Relaxed surfaces of RbCs3Te3S3 (P1)

Miller indices refer to the conventional cell with roughly a = 6.9 Å, b = 6.9 Å, c = 8.2 Å, alpha = 89.7°, beta = 89.6°, gamma = 109.7°. A slab's termination, or an adsorbate's site, needn't be the most stable one. Unless it was free, the lattice is the bulk crystal's, which may come from another functional.

A (010) slab (6 Cs, 2 Rb, 6 S and 6 Te atoms), relaxed in r2SCAN+rVV10 with the first 7 atoms held:
20
Lattice="6.9082 0 0 -0.0432 8.1962 0 0 0 28.6017" pbc="T T F"
Te 0.307 6.914 12.316
S 1.873 0.185 13.533
Cs 5.273 1.499 13.856
Cs 3.932 5.803 14.746
S 0.36 4.341 14.775
Te 1.915 2.835 15.836
Rb 0.858 7.435 16.702
S 3.377 5.889 7.701
Cs 6.85 5.883 8.157
Te 3.8 3.815 8.773
Rb 3.272 7.824 10.366
S 6.603 0.231 10.568
Te 4.717 4.526 11.294
Cs 1.271 3.108 11.626
S 4.144 0.226 16.963
Cs 5.876 3.129 17.993
Te 2.45 4.428 18.09
Te 4.895 6.957 18.712
S 6.426 0.258 19.86
Cs 2.769 1.206 20.215

A (010) slab (12 Cs, 4 Rb, 12 S and 12 Te atoms), relaxed in r2SCAN+rVV10 with the first 14 atoms held:
40
Lattice="8.1963 0 0 0.0729 13.8161 0 0 0 29.4916" pbc="T T F"
Cs 3.086 0.903 12.527
Cs 3.122 7.811 12.527
Te 6.897 1.957 13.206
Te 6.934 8.865 13.206
S 0.16 0.426 14.422
S 0.197 7.334 14.422
Cs 1.492 3.927 14.746
Cs 1.529 10.835 14.746
Cs 5.804 5.247 15.636
Cs 5.84 12.155 15.636
S 4.324 1.917 15.665
S 4.361 8.825 15.665
Te 2.809 0.371 16.726
Te 2.846 7.279 16.726
S 6.428 6.063 8.35
Cs 6.324 2.688 8.709
Cs 2.414 2.278 8.954
S 4.832 13.599 8.965
Cs 5.928 9.404 9.116
Te 4.195 5.799 9.154
Te 3.199 12.049 9.807
S 0.198 2.499 11.331
Rb 7.774 5.885 11.419
S 0.252 9.517 11.404
Rb 7.62 12.801 11.354
Te 4.356 4.363 11.554
Te 4.414 11.241 12.143
Rb 7.388 1.359 17.603
S 0.272 4.703 17.67
S 0.402 11.968 17.742
Rb 7.727 7.961 18.256
Te 4.414 6.636 18.894
Te 4.482 13.569 18.91
Cs 3.192 10.099 19.144
Cs 3.054 3.27 19.333
Te 7.059 11.268 19.489
Te 7.108 4.229 19.619
S 0.032 2.406 20.653
S 0.243 9.921 20.874
Cs 1.296 13.238 21.308

A (001) slab (6 Cs, 2 Rb, 6 S and 6 Te atoms), relaxed in r2SCAN+rVV10 with the first 8 atoms held:
20
Lattice="6.9082 0 0 -2.3005 6.5559 0 0 0 31.4281" pbc="T T F"
Te 4.961 4.046 13.434
S 2.747 0.814 13.54
Cs 1.467 4.237 14.786
Te 4.302 1.88 15.042
Cs -1.548 6.462 16.386
S -0.249 3.145 17.684
S 1.96 6.144 17.701
Rb 3.288 2.761 18.635
Cs -1.619 6.268 8.299
S -0.271 3.097 9.454
S 1.904 6.119 9.456
Rb 3.262 2.701 10.433
Te 0.444 4.869 10.948
Cs 6.309 0.78 12.098
Te 0.437 4.943 19.168
Cs 6.303 0.803 20.313
S 2.703 0.833 21.41
Te 4.981 4.082 21.829
Cs 1.479 4.504 23.046
Te 4.054 1.845 23.111

A (100) slab (6 Cs, 2 Rb, 6 S and 6 Te atoms), relaxed in r2SCAN+rVV10 with the first 6 atoms held:
20
Lattice="6.9478 0 0 0.018 8.1963 0 0 0 28.4667" pbc="T T F"
Te 0.332 5.356 12.201
Te 2.157 3.756 13.551
Cs 5.572 2.401 13.758
Cs 4.305 6.716 14.708
S 0.745 8.015 14.828
Te 2.187 1.315 16.057
Cs 6.645 6.706 8.332
S 2.969 7.833 8.42
Te 4.428 1.104 9.597
Cs 3.424 4.863 10.188
S 6.763 3.839 10.399
S 5.102 7.9 11.443
Rb 1.425 0.757 11.497
S 4.567 3.808 16.869
Cs 1.208 5.074 17.017
Rb 6.105 0.816 17.864
S 2.887 8.024 17.853
Te 4.883 5.215 18.796
Cs 2.973 2.315 20.227
Te 6.473 3.637 20.395

A (10-1) slab (9 Cs, 3 Rb, 9 S and 9 Te atoms), relaxed in r2SCAN+rVV10 with the first 12 atoms held:
30
Lattice="6.9478 0 0 -2.2694 10.5047 0 0 0 30.9235" pbc="T T F"
Cs 5.572 5.701 12.562
Cs 1.207 9.744 13.276
S 4.5 8.818 14.113
Te 0.314 0.624 14.593
S 0.727 4.339 15.003
Te 2.187 6.276 15.038
Cs 4.287 3.246 15.715
Te 2.139 0.207 16.645
Rb -0.807 7.089 16.914
S 2.825 6.277 17.394
Cs 3.284 9.778 17.648
Cs 1.189 3.317 18.362
Cs 3.094 5.044 8.112
S -0.404 4.809 9.104
Te 0.306 7.076 9.47
S 2.911 0.324 10.029
Te 4.452 2.151 10.094
Cs 4.323 9.739 10.648
Te 2.187 6.629 11.438
Rb 1.393 2.989 11.786
S 5.069 2.233 12.42
S 4.586 2.426 19.214
Te 5.026 4.714 19.849
S -1.538 8.402 20.024
Te 0.015 10.263 20.039
Cs 1.808 7.142 20.791
Rb 6.258 0.438 21.762
Te -0.356 4.264 22.094
S 0.806 10.117 22.327
Cs 3.097 2.957 22.538

A (1-11) slab (9 Cs, 3 Rb, 9 S and 9 Te atoms), relaxed in r2SCAN+rVV10 with the first 10 atoms held:
30
Lattice="8.0131 0 0 -3.9195 9.947 0 0 0 29.618" pbc="T T F"
Rb 4.097 6.733 12.847
Cs 0.216 1.684 13.396
S -1.664 4.513 14.399
S 2.06 4.48 14.476
Te 0.193 6.005 14.857
Te -1.85 8.835 15.076
S 2.245 8.896 15.175
Cs 4.275 1.924 15.873
Te 4.012 9.761 16.569
Cs 4.27 6.024 16.771
Rb -0.159 9.783 8.639
Cs 4.117 5.077 8.661
S 2.27 7.678 9.808
Te 6.217 2.165 10.068
S -1.976 7.517 10.152
Te 4.185 9.127 10.173
S 2.298 2.221 10.537
Cs 0.304 5.088 11.267
Te 4.192 3.056 11.766
Cs 0.43 9.29 12.25
Rb 0.224 3.579 17.468
Cs 0.347 8.393 18.113
S 6.09 1.301 18.909
S 2.287 1.335 18.986
Te 4.203 2.718 19.542
S -1.723 5.562 19.618
Te 2.243 5.681 20.211
Cs 4.597 8.621 20.297
Te -0.192 6.437 21.249
Cs -0.018 2.815 21.296

A (101) slab (9 Cs, 3 Rb, 9 S and 9 Te atoms), relaxed in r2SCAN+rVV10 with the first 10 atoms held:
30
Lattice="6.9478 0 0 2.3053 10.4398 0 0 0 30.6781" pbc="T T F"
S 6.806 7.664 13.308
Cs 4.305 0.811 13.357
Cs 3.512 8.688 14.021
S 0.745 1.751 14.261
Cs 5.59 4.437 15.038
Te 2.175 5.624 15.722
Te 7.298 7.717 15.667
Te 2.205 2.153 16.156
S 5.149 10.298 16.687
Rb 6.159 0.509 17.371
S 6.692 1.371 8.35
Cs 6.547 4.759 8.47
Cs 3.356 2.232 8.687
S 2.906 5.674 9.222
Cs 7.998 8.552 9.855
Te 4.506 9.681 10.562
Te 0.376 1.342 10.671
Te 4.421 6.16 11.053
S 5.066 3.862 11.559
Rb 1.474 4.539 12.321
S 4.63 3.603 18.299
Cs 4.308 7.231 18.424
Cs 1.313 4.522 19.205
S 7.654 8.129 19.331
Cs 3.189 0.451 20.112
Te 4.921 3.662 20.685
Te 6.673 1.569 21.07
Te 2.159 8.623 21.203
S 3.067 6.42 21.672
Rb 6.468 6.576 22.281

A (01-1) slab (9 Cs, 3 Rb, 9 S and 9 Te atoms), relaxed in r2SCAN+rVV10 with the first 10 atoms held:
30
Lattice="6.9082 0 0 2.2572 10.5169 0 0 0 30.8914" pbc="T T F"
Rb 3.159 4.158 13.299
S 6.529 4.658 14.194
Te 7.215 2.377 14.654
Te 4.172 7.51 14.864
S 2.618 9.349 14.974
Cs 6.189 10.511 15.862
S 1.83 2.766 16.521
Cs 1.338 6.233 16.861
Cs 5.23 3.591 17.592
Te 4.832 7.406 17.56
Rb 5.309 8.437 8.618
S 8.648 8.563 9.177
Te 2.632 6.369 9.651
Te 4.192 1.272 9.803
S 2.693 3.117 10.015
Cs 6.276 4.132 10.653
S 4.165 6.898 11.455
Cs 3.538 10.429 11.664
Te 4.807 0.965 12.468
Cs 7.563 7.661 12.561
Rb 0.834 0.085 18.337
S 4.183 0.594 19.275
Te 7.189 8.86 19.771
S 7.258 5.151 20.026
Te 1.925 3.332 20.125
Cs 3.588 6.481 21.031
S 8.698 9.418 21.595
Cs 5.823 2.393 21.886
Cs 5.078 10.164 22.44
Te 2.393 3.352 22.875

A (1-10) slab (9 Cs, 3 Rb, 9 S and 9 Te atoms), relaxed in r2SCAN+rVV10 with the first 10 atoms held:
30
Lattice="8.0131 0 0 0.0528 8.1961 0 0 0 31.7446" pbc="T T F"
Cs 0.303 6.672 13.842
Rb 4.044 0.725 14.271
Te 6.11 3.721 14.911
S 2.192 3.828 14.958
Te 3.959 5.331 15.613
Te 0.141 1.268 16.339
S 6.349 7.976 16.809
S 2.06 7.992 16.892
Cs 0.216 5.078 17.592
Cs 4.217 2.371 17.903
Cs 4.568 6.453 8.461
Rb 7.881 0.856 8.941
Te 2.211 3.604 8.852
S 6.308 3.736 9.631
Te 0.176 5.232 9.815
Te 4.156 1.227 10.672
S 2.339 7.912 11.015
S 6.018 7.972 11.465
Cs 4.017 4.943 11.966
Cs 0.358 2.414 12.284
Cs 4.241 6.665 19.453
Rb 0.049 0.694 19.829
Te 2.07 3.715 20.668
S 6.137 3.833 20.688
Te 7.916 5.35 21.301
Te 4.047 1.269 21.983
S 2.252 7.936 22.307
S 5.994 7.945 22.27
Cs 4.233 5.278 23.292
Cs 7.992 2.149 23.39

A (011) slab (9 Cs, 3 Rb, 9 S and 9 Te atoms), relaxed in r2SCAN+rVV10 with the first 12 atoms held:
30
Lattice="6.9082 0 0 -2.3437 10.4742 0 0 0 31.0325" pbc="T T F"
Cs -0.92 9.123 12.583
Cs 3.975 2.697 13.32
S 4.272 6.176 13.533
Rb 0.902 5.193 13.824
S 0.404 1.575 14.258
Cs 2.973 9.257 15.32
Te 4.958 6.124 15.86
S -0.427 8.03 15.89
Te 1.958 1.063 16.028
Te 2.618 3.67 16.721
Cs 6.032 2.731 17.713
Cs 1.674 6.779 18.45
Cs 4.056 9.203 8.22
S -0.435 2.137 8.501
Rb 3.143 1.422 8.897
S 0.436 8.133 8.869
Cs 5.467 5.256 10.019
Te 1.864 7.481 10.697
Te 0.287 2.074 10.812
S 1.856 3.94 10.779
Te 2.545 10.02 11.581
S 1.97 10.233 18.573
Rb -1.306 9.288 18.991
S 4.987 5.679 19.49
Cs 3.032 2.724 20.461
S -0.274 1.558 20.876
Te 2.73 10.205 20.865
Te -0.342 5.169 21.229
Te 0.347 7.769 21.974
Cs 3.807 6.964 22.808

A (-111) slab (9 Cs, 3 Rb, 9 S and 9 Te atoms), relaxed in r2SCAN+rVV10 with the first 10 atoms held:
30
Lattice="8.0131 0 0 -3.988 9.9648 0 0 0 29.6694" pbc="T T F"
Cs 0.303 5.858 12.839
Te 0.193 9.574 13.312
Cs 0.245 1.405 13.974
S -1.664 8.615 14.543
S 2.06 8.676 14.602
Te 3.959 5.759 15.058
Te 6.11 4.035 15.392
S 2.192 4.149 15.371
Rb 4.044 1.204 16.565
Cs 0.216 6.673 16.831
Cs 4.617 2.836 8.464
Te 4.18 6.403 8.812
Cs 0.54 8.121 9.35
S 2.347 5.294 9.884
S -1.99 5.73 10.179
Te 0.014 2.426 10.303
Te 2.162 0.717 10.487
S 6.225 0.943 10.934
Rb 4.15 8.038 11.982
Cs 4.098 3.399 12.273
Cs 4.072 9.037 17.475
Te 0.137 2.779 17.883
Cs 4.043 4.563 18.613
S 1.998 1.837 19.13
S 6.333 1.925 19.239
S -1.924 7.318 19.731
Te -0.097 8.9 19.793
Te 2.06 7.271 20.41
Rb -0.315 4.657 20.8
Cs -3.55 9.896 21.427

A (11-2) slab (12 Cs, 4 Rb, 12 S and 12 Te atoms), relaxed in r2SCAN+rVV10 with the first 12 atoms held:
40
Lattice="11.3039 0 0 0.0332 11.4994 0 0 0 28.3234" pbc="T T F"
Cs 10.701 10.59 13.345
Cs 6.623 4.661 13.463
S 7.625 1.273 13.688
Te 9.624 6.943 13.848
S 3.925 7.081 13.838
S 2.058 1.459 13.901
Te 3.278 9.394 14.046
Te 2.536 3.821 14.178
Cs 6.953 9.405 14.422
Rb 10.257 3.357 14.474
Cs 5.04 1.901 16.201
Cs 0.995 7.472 16.319
S 2.038 7.792 8.265
Te 2.55 10.057 8.696
Rb 10.42 9.23 9.108
Cs 0.689 2.017 10.499
Cs 4.955 7.765 10.452
S 7.784 10.128 11.032
S 1.914 10.231 11.023
S 9.418 4.166 11.124
Te 8.867 6.483 11.237
Te 8.111 1.013 11.342
Te 3.601 4.031 11.549
Cs 1.245 6.725 11.533
Rb 4.635 0.547 11.841
Te 3.948 9.752 16.742
S 9.596 10.005 16.674
S 7.725 4.221 16.763
Te 8.887 0.792 17.048
Rb 4.784 6.13 17.141
Te 8.254 6.58 17.052
S 2.052 4.254 17.403
Cs 1.231 0.715 17.567
Cs 6.825 10.039 19.192
Cs 10.447 4.613 19.252
S 7.627 6.767 19.368
S 3.976 1.625 19.491
Te 2.905 3.743 19.619
Te 9.454 1.051 19.756
Cs 6.664 3.574 20.177

A (2-10) slab (12 Cs, 4 Rb, 12 S and 12 Te atoms), relaxed in r2SCAN+rVV10 with the first 20 atoms held:
40
Lattice="8.1963 0 0 -0.0669 13.313 0 0 0 28.2691" pbc="T T F"
S 3.826 4.841 11.592
S 7.949 9.143 11.62
Cs 2.332 11.505 11.72
Rb 0.736 2.855 11.765
Te 1.253 7.27 11.979
Te 5.341 3.529 12.931
Cs 5.065 7.756 13.134
Te 3.745 1.273 13.213
Cs 6.643 12.153 13.173
S 7.99 5.807 13.276
S 8.001 1.888 15.022
S 3.811 10.899 14.994
Cs 2.383 4.25 15.122
Rb 0.721 8.913 15.166
Te 1.305 0.015 15.38
Te 5.326 9.587 16.333
Cs 5.116 0.501 16.536
Cs 6.695 4.898 16.575
Te 3.73 7.331 16.614
S 7.975 11.865 16.677
S 3.432 12.158 8.282
Cs 2.592 4.957 8.427
Te 0.888 1.336 8.503
S 7.816 3.394 8.528
Rb 0.549 10.579 8.495
Te 5.003 10.675 9.287
Cs 5.015 1.591 9.586
Te 3.447 8.396 9.6
Cs 6.605 6.223 9.94
S 8.044 0.035 10.233
S 3.973 3.401 18.162
S 7.731 8.071 18.383
Cs 2.316 10.312 18.362
Rb 1.011 1.883 18.559
Te 1.081 6.237 18.802
Cs 6.714 11.189 19.74
Te 5.176 2.185 19.85
S 7.903 4.586 19.864
Cs 4.936 6.149 20.106
Te 3.568 13.237 20.299
